Relaxed surfaces of Nd2ThSi4 (Immm)

Miller indices refer to the conventional cell with roughly a = 4.0 Å, b = 4.4 Å, c = 17.9 Å. A slab's termination, or an adsorbate's site, needn't be the most stable one. Unless it was free, the lattice is the bulk crystal's, which may come from another functional.

A (001) slab with OH added as an adsorbate (HNd4OSi8Th2), relaxed in RPBE with the first 8 atoms held:
16
Lattice="4.0335 4.4191 0 -4.0335 4.4191 0 0 0 22.1464" pbc="T T F"
Nd 0 0 6.648
Nd 0 4.419 6.648
Si -2.017 2.21 7.221
Si 2.017 2.21 7.221
Si 0 2.21 8.647
Si 0 6.629 8.647
Th -2.017 4.419 9.823
Th 2.017 4.419 9.823
Si -0.003 2.207 11.013
Si 0.002 6.626 11.013
Si 2.017 2.337 12.342
Si 2.017 6.498 12.349
Nd -3.843 4.412 13.161
Nd -0.191 4.412 13.161
O -2.017 4.431 14.807
H -2.017 5.24 15.347
